Relaxed point defects in NbRu3 (P63/mmc)

Each is one defect in a periodic cell, named by the atoms that it adds and removes. Nearby atoms may have rearranged, and its site needn't be the most stable one. Unless it was free, the lattice is the bulk crystal's, which may come from another functional.

One Nb vacancy (Nb11Ru36), relaxed in r2SCAN:
47
Lattice="8.3245 4.8061 0 -8.3245 4.8061 0 27.7482 0 8.7106" pbc="T T T"
Ru 4.148 0.809 1.089
Ru 2.707 3.205 1.11
Nb 5.55 3.204 1.105
Ru 8.324 3.187 1.089
Ru -1.354 5.547 1.11
Ru 1.354 5.547 1.068
Ru 4.177 5.615 1.089
Ru 6.972 5.666 1.11
Ru 9.677 5.666 1.068
Nb 2.775 8.01 1.072
Ru 5.618 8.012 1.068
Ru 11.088 1.576 3.231
Ru 15.339 3.948 3.163
Ru 4.145 4.013 3.248
Ru 6.953 4.015 3.248
Ru 9.695 4.028 3.231
Ru 12.515 4.008 3.231
Ru 13.875 6.39 3.248
Ru 8.335 6.504 3.163
Ru 9.624 8.772 3.163
Nb 8.324 1.637 3.34
Nb 5.52 6.391 3.34
Nb 11.129 6.391 3.34
Nb 19.424 8.01 5.255
Ru 18.006 0.783 5.444
Ru 13.874 3.239 5.444
Ru 19.41 3.234 5.398
Nb 22.199 3.204 5.444
Ru 15.242 5.58 5.398
Ru 18.067 5.589 5.444
Ru 23.619 5.604 5.398
Ru 12.506 5.58 5.49
Ru 20.778 5.604 5.49
Ru 16.663 8.041 5.49
Nb 16.649 3.204 5.634
Nb 24.943 1.585 7.548
Nb 22.228 6.391 7.548
Nb 27.748 6.443 7.548
Ru 22.197 1.583 7.64
Ru 20.796 4.015 7.64
Ru 23.603 4.013 7.64
Ru 29.058 3.948 7.726
Ru 18.053 4.028 7.657
Ru 26.449 3.966 7.726
Ru 24.985 6.382 7.657
Ru 19.414 6.504 7.726
Ru 23.558 8.814 7.657

One Ru vacancy (Nb12Ru35), relaxed in r2SCAN:
47
Lattice="8.3245 4.8061 0 -8.3245 4.8061 0 27.7482 0 8.7106" pbc="T T T"
Nb -0.018 3.204 1.047
Ru 4.221 0.722 1.077
Nb 5.568 3.204 1.131
Ru 8.33 3.181 1.096
Ru 9.653 5.529 1.101
Ru -1.379 5.575 1.092
Ru 1.4 5.554 1.105
Ru 4.149 5.554 1.073
Ru 6.929 5.575 1.085
Ru 5.544 7.987 1.082
Nb 2.775 8.059 1.089
Nb 11.097 6.497 3.053
Nb 5.569 6.427 3.208
Nb 8.295 1.632 3.297
Ru 11.104 1.612 3.255
Ru 4.118 4.046 3.273
Ru 6.961 4.025 3.275
Ru 9.736 4.011 3.305
Ru 12.473 4.019 3.309
Ru 15.243 4.004 3.273
Ru 8.334 6.405 3.293
Ru 13.858 6.388 3.283
Ru 9.73 8.838 3.26
Ru 18.06 0.819 5.407
Ru 13.883 3.191 5.417
Nb 16.649 3.23 5.444
Nb 22.191 3.195 5.365
Ru 12.452 5.602 5.442
Ru 18.055 5.597 5.417
Ru 20.846 5.602 5.447
Ru 16.649 8.037 5.444
Ru 19.415 3.191 5.471
Ru 15.243 5.597 5.471
Ru 23.562 5.625 5.482
Nb 19.431 8.001 5.523
Ru 22.193 1.612 7.633
Nb 25.003 1.632 7.591
Ru 18.055 4.004 7.616
Ru 20.824 4.019 7.579
Ru 23.562 4.011 7.583
Ru 26.336 4.025 7.614
Ru 29.18 4.046 7.615
Ru 19.44 6.388 7.605
Ru 24.964 6.405 7.595
Ru 23.568 8.838 7.628
Nb 27.729 6.427 7.68
Nb 22.201 6.497 7.836
